Relaxed structures from a DFT study of Cl substituting for Sc at the coincidence interface of Al3Sc(111) with N-terminated TiN(111)

They can include metastable forms and reference structures, such as a clean host or a free molecule. Learned potentials proposed many of the starting structures, and made any amorphous part.

A periodic cell (Al54ClN48Sc17Ti36), relaxed in r2SCAN with the first 36 atoms held:
156
Lattice="8.6688 5.0049 0 -8.6688 5.0049 0 2.8896 -1.6683 21.8474" pbc="T T T"
Ti 1.438 -0.829 17.757
Ti -2.889 1.67 17.79
Ti -0.014 1.67 17.79
Ti 2.89 1.67 17.79
Ti 5.765 1.67 17.79
Ti -4.341 4.185 17.79
Ti -1.451 4.177 17.757
Ti 1.438 4.185 17.79
Ti 4.328 4.176 17.757
Ti 7.218 4.185 17.79
Ti 0.001 6.675 17.79
Ti 2.876 6.675 17.79
N 0.024 -0.012 19.089
N 2.853 -0.012 19.089
N -1.451 2.543 19.089
N 4.328 2.543 19.089
N -2.866 4.993 19.089
N -0.037 4.993 19.089
N 2.913 4.993 19.089
N 5.742 4.993 19.089
N 1.438 7.548 19.089
N -4.341 2.508 19.23
N 1.438 2.508 19.23
N 7.218 2.508 19.23
Al 1.438 0.788 20.223
Al -5.83 3.368 20.223
Al -2.852 3.368 20.223
Al -0.051 3.368 20.223
Al 2.928 3.368 20.223
Al 5.728 3.368 20.223
Al 8.707 3.368 20.223
Al -1.451 5.793 20.223
Al 4.328 5.793 20.223
Sc -1.451 0.84 20.412
Sc 4.328 0.84 20.412
Sc 1.438 5.845 20.412
Sc -1.452 0.84 0.827
Al 1.437 0.831 0.845
Al -5.795 3.348 0.845
Al -2.889 3.347 0.848
Al -0.018 3.349 0.842
Al 2.889 3.348 0.848
Al 5.765 3.348 0.846
Sc -4.342 5.845 0.839
Al -1.451 5.837 0.846
Sc 1.437 5.845 0.827
Al 4.328 5.833 0.842
Al 0.003 8.354 0.843
Al -2.895 1.675 3.215
Al -0.01 1.672 3.216
Al 2.886 1.673 3.235
Sc -7.23 4.178 3.201
Al -4.342 4.179 3.236
Sc -1.454 4.178 3.201
Al 1.438 4.18 3.217
Sc 4.327 4.173 3.2
Al 7.216 4.179 3.217
Al -2.9 6.678 3.236
Al -0.004 6.676 3.217
Al 2.879 6.679 3.215
Al -0.004 0.015 5.573
Al -1.461 2.507 5.571
Sc 1.425 2.517 5.587
Al -0.01 5.021 5.573
Al 2.874 5.006 5.57
Al 5.778 5.006 5.571
Sc -1.439 7.522 5.588
Al 1.447 7.513 5.573
Sc 4.328 7.501 5.588
Al 4.327 2.471 5.654
Al -5.754 5.031 5.655
Al -2.93 5.03 5.657
Sc -1.45 0.842 7.925
Al 1.433 0.858 7.94
Al -5.775 3.337 7.94
Al -2.905 3.334 7.938
Al 0.01 3.335 7.931
Al 2.866 3.34 7.941
Al 5.791 3.341 7.941
Al -1.447 5.864 7.941
Sc 1.438 5.85 7.926
Al 4.329 5.869 7.932
Al -0.022 8.341 7.929
Cl -4.342 5.846 8.824
Sc -1.42 4.161 10.213
Sc 4.327 4.218 10.211
Sc 1.406 9.167 10.213
Al -0.052 1.644 10.386
Al -2.845 1.654 10.387
Al 2.799 1.726 10.401
Al -4.342 4.084 10.403
Al 1.443 4.237 10.386
Al 7.212 4.236 10.387
Al 0.041 6.649 10.387
Al -2.812 6.73 10.401
Al 2.831 6.659 10.386
N 2.926 0.034 11.428
N 1.402 2.534 11.442
N 4.328 2.461 11.426
N 7.254 2.534 11.441
N -2.94 5.039 11.428
N 4.328 7.476 11.442
N -0.041 0.032 11.534
N -1.454 2.472 11.534
N 0.027 5.037 11.534
N 2.847 5.031 11.534
N 5.809 5.032 11.534
N 1.442 7.477 11.534
Ti 1.444 0.826 12.828
Ti 4.327 0.842 12.797
Ti -0.01 3.346 12.838
Ti 2.9 3.347 12.827
Ti 5.756 3.347 12.828
Ti 8.666 3.346 12.836
Ti -5.796 3.356 12.829
Ti -2.886 3.357 12.827
Ti -1.457 5.831 12.828
Ti 4.327 5.842 12.837
Ti -1.452 0.842 12.864
Ti 1.438 5.847 12.864
N 2.882 1.676 14.049
N 5.773 1.676 14.049
N -4.341 4.177 14.05
N 1.437 -0.828 14.053
N -2.902 1.682 14.066
N 0.002 1.677 14.065
N -1.451 4.178 14.053
N 1.441 4.17 14.066
N 4.327 4.179 14.052
N 7.214 4.17 14.066
N -0.015 6.682 14.065
N 2.888 6.687 14.065
Ti -0.002 0.008 15.311
Ti 2.887 0.009 15.298
Ti -4.341 2.51 15.309
Ti -1.455 2.513 15.31
Ti 1.439 2.509 15.308
Ti 4.328 2.504 15.297
Ti 7.217 2.509 15.309
Ti -2.9 5.014 15.297
Ti -0.011 5.013 15.311
Ti 2.885 5.007 15.31
Ti 5.771 5.007 15.311
Ti 1.441 7.518 15.31
N -1.452 0.841 16.567
N 1.441 0.847 16.552
N 4.328 0.84 16.567
N -5.778 3.343 16.552
N -2.903 3.343 16.552
N 0.001 3.339 16.554
N 2.88 3.337 16.552
N 5.777 3.338 16.552
N 8.656 3.339 16.554
N 1.439 5.845 16.566
N -1.454 5.852 16.552
N 4.328 5.854 16.554

A periodic cell (Al54ClN48Sc17Ti36), relaxed in r2SCAN with the first 36 atoms held:
156
Lattice="8.6688 5.0049 0 -8.6688 5.0049 0 2.8896 -1.6683 21.8474" pbc="T T T"
Ti 1.438 -0.829 17.757
Ti -2.889 1.67 17.79
Ti -0.014 1.67 17.79
Ti 2.89 1.67 17.79
Ti 5.765 1.67 17.79
Ti -4.341 4.185 17.79
Ti -1.451 4.177 17.757
Ti 1.438 4.185 17.79
Ti 4.328 4.176 17.757
Ti 7.218 4.185 17.79
Ti 0.001 6.675 17.79
Ti 2.876 6.675 17.79
N 0.024 -0.012 19.089
N 2.853 -0.012 19.089
N -1.451 2.543 19.089
N 4.328 2.543 19.089
N -2.866 4.993 19.089
N -0.037 4.993 19.089
N 2.913 4.993 19.089
N 5.742 4.993 19.089
N 1.438 7.548 19.089
N -4.341 2.508 19.23
N 1.438 2.508 19.23
N 7.218 2.508 19.23
Al 1.438 0.788 20.223
Al -5.83 3.368 20.223
Al -2.852 3.368 20.223
Al -0.051 3.368 20.223
Al 2.928 3.368 20.223
Al 5.728 3.368 20.223
Al 8.707 3.368 20.223
Al -1.451 5.793 20.223
Al 4.328 5.793 20.223
Sc -1.451 0.84 20.412
Sc 4.328 0.84 20.412
Sc 1.438 5.845 20.412
Sc -1.423 0.827 0.813
Al 1.468 0.812 0.829
Al -5.776 3.334 0.832
Al -2.863 3.331 0.833
Al 0.007 3.335 0.834
Al 2.922 3.331 0.829
Al 5.785 3.338 0.832
Sc -4.311 5.827 0.82
Al -1.424 5.822 0.832
Sc 1.463 5.827 0.813
Al 4.354 5.818 0.826
Al 0.029 8.338 0.827
Al -2.847 1.645 3.189
Al 0.038 1.647 3.182
Al 2.941 1.641 3.195
Sc -1.406 4.149 3.188
Al -4.298 4.153 3.195
Al 1.483 4.151 3.185
Sc 4.372 4.153 3.184
Al 7.259 4.164 3.181
Al 0.042 6.649 3.191
Al 2.913 6.647 3.178
Al -2.854 6.653 3.194
Sc 1.479 9.154 3.184
Al 0.051 -0.012 5.537
Sc 1.518 2.463 5.53
Al 2.926 4.968 5.539
Al 5.831 4.986 5.548
Sc -1.401 7.515 5.53
Al 1.489 7.471 5.546
Sc 4.348 7.466 5.526
Al -1.371 2.477 5.554
Al 4.389 2.465 5.56
Al -5.718 4.978 5.562
Al -2.824 4.967 5.566
Al 0.059 4.955 5.556
Al -2.882 3.056 7.765
Al -1.199 5.975 7.777
Al 1.529 0.811 7.893
Al 0.156 3.248 7.936
Al 2.955 3.277 7.892
Sc 7.3 5.748 7.941
Sc 1.561 5.821 7.942
Al 4.379 5.776 7.905
Al 0.08 8.339 7.904
Al -5.678 3.302 7.965
Al 5.862 3.268 7.967
Sc -4.257 5.796 7.964
Cl -1.968 4.457 9.336
Sc -7.229 4.19 10.229
Sc 4.318 4.175 10.23
Al -2.789 1.665 10.425
Al -0.111 1.712 10.411
Al 2.903 1.664 10.397
Al 7.223 4.208 10.396
Al 1.353 4.254 10.412
Al 0.056 6.594 10.424
Al 2.862 6.662 10.393
Al -4.342 4.291 10.507
Al -2.991 6.63 10.506
N -4.31 2.535 11.339
N 7.214 2.476 11.341
N 1.409 2.531 11.36
N 2.851 5.04 11.524
N 5.805 5.024 11.517
N 8.623 5.03 11.524
N 1.446 7.485 11.517
N 2.881 0.051 11.551
N -1.463 2.46 11.583
N 4.291 2.494 11.55
N 0.033 5.051 11.582
N -3.001 5.077 11.676
Ti 1.409 0.848 12.841
Ti 8.666 3.341 12.833
Ti -5.801 3.354 12.844
Ti -2.868 3.368 12.804
Ti -0.057 3.373 12.786
Ti 2.863 3.367 12.84
Ti 5.758 3.354 12.845
Ti -1.458 5.81 12.803
Ti 4.331 5.847 12.834
Ti 4.27 0.875 12.919
Ti 7.211 5.812 12.873
Ti 1.466 5.869 12.873
N 1.429 -0.823 14.056
N -2.905 1.686 14.06
N -0.018 1.69 14.06
N 2.844 1.698 14.09
N 5.77 1.683 14.073
N -4.349 4.176 14.073
N -1.46 4.183 14.051
N 1.421 4.18 14.06
N 4.32 4.184 14.055
N 7.212 4.161 14.077
N -0.02 6.683 14.059
N 2.895 6.693 14.076
Ti 2.868 0.014 15.324
Ti -1.457 2.514 15.298
Ti 1.433 2.513 15.317
Ti 4.313 2.518 15.325
Ti 7.211 2.52 15.318
Ti -2.902 5.015 15.309
Ti -0.012 5.016 15.298
Ti 2.882 5.022 15.312
Ti 5.769 5.014 15.316
Ti 8.652 5.009 15.31
Ti 1.437 7.517 15.313
Ti 4.316 7.514 15.317
N -1.453 0.844 16.567
N 4.324 0.842 16.57
N 1.429 0.851 16.559
N -5.782 3.342 16.558
N -2.904 3.341 16.556
N -0.007 3.344 16.555
N 2.87 3.346 16.56
N 5.775 3.341 16.558
N 8.656 3.34 16.557
N 1.434 5.846 16.568
N -1.452 5.855 16.555
N 4.328 5.854 16.558

A slab (Al54ClN48Sc17Ti36), relaxed in r2SCAN with the first 36 atoms held:
156
Lattice="8.6688 5.0049 0 -8.6688 5.0049 0 0 0 33.49" pbc="T T F"
Ti -2.889 1.67 12.505
Ti -0.014 1.67 12.505
Ti 2.89 1.67 12.505
Ti -7.231 4.176 12.472
Ti -4.341 4.185 12.505
Ti -1.452 4.176 12.472
Ti 1.438 4.185 12.505
Ti 4.328 4.176 12.472
Ti 7.217 4.185 12.505
Ti -2.904 6.675 12.505
Ti 0.001 6.675 12.505
Ti 2.876 6.675 12.505
N -1.452 2.543 13.804
N 4.328 2.543 13.804
N -8.645 4.993 13.804
N -5.816 4.993 13.804
N -2.866 4.993 13.804
N -0.037 4.993 13.804
N 2.913 4.993 13.804
N 5.742 4.993 13.804
N 1.438 7.548 13.804
N -4.341 2.508 13.945
N 1.438 2.508 13.945
N -1.451 7.513 13.945
Al -5.83 3.368 14.939
Al -2.852 3.368 14.939
Al -0.051 3.368 14.939
Al 2.928 3.368 14.939
Al 5.728 3.368 14.939
Al -7.231 5.793 14.939
Al -1.451 5.793 14.939
Al 4.328 5.793 14.939
Al 0.038 8.373 14.939
Sc -1.452 0.84 15.127
Sc -4.341 5.845 15.127
Sc 1.438 5.845 15.127
N -0.006 0.004 6.502
N -4.341 2.507 6.503
N -1.451 2.507 6.502
N 1.439 2.507 6.503
N 4.328 2.507 6.502
N -5.786 5.009 6.502
N -2.896 5.009 6.502
N -0.006 5.009 6.502
N 2.884 5.009 6.502
N 5.773 5.009 6.502
N -1.451 7.512 6.503
N 1.439 7.512 6.502
Ti -1.451 0.838 7.33
Ti 1.439 0.838 7.332
Ti -5.786 3.341 7.332
Ti -2.895 3.341 7.332
Ti -0.006 3.341 7.332
Ti 2.884 3.341 7.332
Ti 5.773 3.341 7.332
Ti -4.341 5.843 7.33
Ti -1.451 5.843 7.332
Ti 1.439 5.843 7.33
Ti 4.328 5.843 7.332
Ti -0.006 8.346 7.332
N -2.896 1.673 8.868
N -0.007 1.673 8.868
N 2.884 1.673 8.868
N -7.23 4.176 8.866
N -4.341 4.176 8.868
N -1.451 4.176 8.866
N 1.438 4.176 8.868
N 4.328 4.176 8.866
N 7.218 4.176 8.868
N -2.896 6.678 8.868
N -0.006 6.678 8.868
N 2.883 6.678 8.868
Ti -0.008 0.007 10.025
Ti -4.34 2.508 10.033
Ti -1.451 2.506 10.025
Ti 1.439 2.508 10.033
Ti 4.328 2.506 10.025
Ti -5.783 5.011 10.025
Ti -2.897 5.012 10.024
Ti -0.004 5.011 10.025
Ti 2.882 5.012 10.025
Ti 5.775 5.011 10.025
Ti -1.451 7.513 10.033
Ti 1.439 7.511 10.025
N -1.451 0.84 11.29
N 1.438 0.844 11.277
N -5.782 3.34 11.276
N -2.9 3.34 11.276
N -0.003 3.34 11.276
N 2.879 3.34 11.277
N 5.777 3.34 11.276
N -4.341 5.845 11.29
N -1.451 5.849 11.277
N 1.438 5.845 11.29
N 4.328 5.849 11.277
N -0.01 8.345 11.276
Al -2.905 1.681 17.401
Al 0.004 1.682 17.405
Al 2.873 1.681 17.407
Sc -7.231 4.177 17.385
Al -4.343 4.166 17.398
Sc -1.453 4.178 17.383
Al 1.437 4.166 17.405
Sc 4.329 4.177 17.384
Al -2.886 6.687 17.398
Al -0.017 6.686 17.4
Al 2.894 6.686 17.397
Al -1.451 9.17 17.398
Sc -4.343 2.508 19.747
Sc -1.453 7.513 19.748
Al -0.005 0.005 19.774
Al -1.454 2.511 19.771
Sc 1.437 2.51 19.766
Al 4.328 2.511 19.771
Al -5.791 5.009 19.776
Al -2.9 5.011 19.77
Al -0.011 5.01 19.768
Al 2.885 5.011 19.767
Al 5.772 5.011 19.772
Al 1.437 7.516 19.764
Sc -1.437 0.849 22.143
Al -2.896 3.344 22.119
Al 5.768 3.343 22.122
Al -5.796 3.351 22.117
Al -0.015 3.355 22.138
Al 2.888 3.356 22.138
Al -1.455 5.846 22.12
Sc 1.435 5.843 22.12
Al 4.326 5.846 22.119
Sc -4.36 5.854 22.142
Al -0.001 8.356 22.118
Al 1.436 0.845 22.156
Al -2.878 1.676 24.495
Al -4.358 4.186 24.473
Sc -1.484 4.195 24.458
Sc 4.351 4.196 24.46
Al 7.224 4.184 24.474
Al -2.926 6.68 24.497
Al 0.014 6.652 24.502
Al 2.853 6.652 24.499
Sc 1.433 9.164 24.481
Al 1.433 4.154 24.598
Al 0.016 1.694 24.672
Al 2.851 1.693 24.671
Al -1.563 2.49 26.82
Al -4.245 7.493 26.825
Sc -1.438 7.519 26.784
Sc 4.299 7.519 26.778
Al -5.715 5.018 26.914
Al 8.575 5.015 26.915
Al 0.03 5.065 26.859
Al 2.835 5.067 26.852
Al 1.433 7.473 26.91
Al -2.946 5.028 26.981
Al 5.805 5.028 26.985
Cl 1.427 0.868 28.507

A slab (Al54ClN48Sc17Ti36), relaxed in r2SCAN with the first 36 atoms held:
156
Lattice="8.6688 5.0049 0 -8.6688 5.0049 0 0 0 33.49" pbc="T T F"
Ti -2.889 1.67 12.505
Ti -0.014 1.67 12.505
Ti 2.89 1.67 12.505
Ti -7.231 4.176 12.472
Ti -4.341 4.185 12.505
Ti -1.452 4.176 12.472
Ti 1.438 4.185 12.505
Ti 4.328 4.176 12.472
Ti 7.217 4.185 12.505
Ti -2.904 6.675 12.505
Ti 0.001 6.675 12.505
Ti 2.876 6.675 12.505
N -1.452 2.543 13.804
N 4.328 2.543 13.804
N -8.645 4.993 13.804
N -5.816 4.993 13.804
N -2.866 4.993 13.804
N -0.037 4.993 13.804
N 2.913 4.993 13.804
N 5.742 4.993 13.804
N 1.438 7.548 13.804
N -4.341 2.508 13.945
N 1.438 2.508 13.945
N -1.451 7.513 13.945
Al -5.83 3.368 14.939
Al -2.852 3.368 14.939
Al -0.051 3.368 14.939
Al 2.928 3.368 14.939
Al 5.728 3.368 14.939
Al -7.231 5.793 14.939
Al -1.451 5.793 14.939
Al 4.328 5.793 14.939
Al 0.038 8.373 14.939
Sc -1.452 0.84 15.127
Sc -4.341 5.845 15.127
Sc 1.438 5.845 15.127
N -0.006 0.004 6.502
N -4.341 2.507 6.503
N -1.451 2.507 6.502
N 1.439 2.507 6.503
N 4.328 2.507 6.502
N -5.786 5.009 6.503
N -2.896 5.009 6.502
N -0.006 5.009 6.502
N 2.884 5.009 6.503
N 5.773 5.009 6.502
N -1.451 7.512 6.503
N 1.439 7.512 6.502
Ti -1.451 0.838 7.33
Ti 1.439 0.838 7.332
Ti -5.786 3.341 7.332
Ti -2.895 3.341 7.332
Ti -0.006 3.341 7.332
Ti 2.884 3.341 7.332
Ti 5.773 3.341 7.332
Ti -4.341 5.843 7.33
Ti -1.451 5.843 7.332
Ti 1.439 5.843 7.33
Ti 4.328 5.843 7.332
Ti -0.006 8.346 7.332
N -2.896 1.673 8.868
N -0.007 1.673 8.868
N 2.884 1.673 8.868
N -7.23 4.176 8.867
N -4.341 4.176 8.868
N -1.451 4.176 8.866
N 1.438 4.176 8.868
N 4.328 4.176 8.867
N 7.218 4.176 8.868
N -2.896 6.678 8.868
N -0.006 6.678 8.868
N 2.883 6.678 8.868
Ti -0.008 0.007 10.025
Ti -4.341 2.508 10.033
Ti -1.451 2.506 10.025
Ti 1.439 2.508 10.033
Ti 4.329 2.506 10.025
Ti -5.783 5.011 10.025
Ti -2.897 5.012 10.024
Ti -0.004 5.011 10.025
Ti 2.882 5.012 10.025
Ti 5.775 5.011 10.025
Ti -1.451 7.513 10.033
Ti 1.438 7.511 10.025
N -1.451 0.84 11.29
N 1.438 0.844 11.277
N -5.782 3.34 11.276
N -2.9 3.34 11.277
N -0.002 3.34 11.277
N 2.879 3.34 11.277
N 5.777 3.34 11.276
N -4.341 5.845 11.29
N -1.451 5.849 11.277
N 1.438 5.845 11.29
N 4.328 5.849 11.277
N -0.01 8.345 11.277
Al -2.906 1.682 17.397
Al 0.004 1.682 17.398
Al 2.873 1.684 17.4
Sc -7.231 4.178 17.385
Al -4.341 4.164 17.394
Sc -1.45 4.179 17.398
Al 1.436 4.164 17.4
Sc 4.325 4.179 17.384
Al -2.887 6.689 17.401
Al -0.016 6.687 17.404
Al 2.891 6.687 17.397
Al -1.452 9.166 17.396
Sc -4.347 2.51 19.731
Sc 1.437 2.508 19.749
Al 0 0.006 19.767
Al -1.45 2.515 19.776
Al 4.329 2.519 19.771
Al -5.782 5.013 19.763
Al -2.891 5.014 19.78
Al -0.011 5.012 19.797
Al 2.871 5.008 19.771
Al 5.77 5.016 19.763
Sc -1.454 7.519 19.755
Al 1.429 7.514 19.774
Sc -1.431 0.832 22.104
Al 1.448 0.844 22.141
Al -5.795 3.353 22.105
Al -2.88 3.357 22.133
Al 2.865 3.354 22.147
Al 4.319 5.83 22.094
Sc -4.336 5.875 22.115
Sc 1.448 5.86 22.15
Al -0.008 8.335 22.146
Al 5.778 3.347 22.154
Al -0.048 3.364 22.201
Al -1.456 5.806 22.215
Al 5.761 6.619 24.346
Al -4.399 4.25 24.39
Al 0.06 1.697 24.489
Sc 4.322 4.202 24.489
Al 7.238 4.263 24.539
Al -5.729 6.683 24.531
Al -2.871 6.696 24.542
Al 2.878 6.685 24.534
Sc 1.443 9.176 24.48
Al 1.371 4.205 24.56
Al -0.028 6.619 24.564
Cl -2.084 3.641 25.451
Sc 1.52 2.532 26.85
Sc -4.25 2.581 26.776
Al 0.018 0.091 26.942
Al -5.678 5.053 26.914
Al 5.867 5.113 26.943
Sc -1.403 7.602 26.855
Al 4.392 2.567 26.986
Al 2.917 5.06 26.964
Al 1.491 7.552 26.97
Al 0.09 5.094 27.086
Al -2.921 5.194 27.463
Al -1.344 2.497 27.587
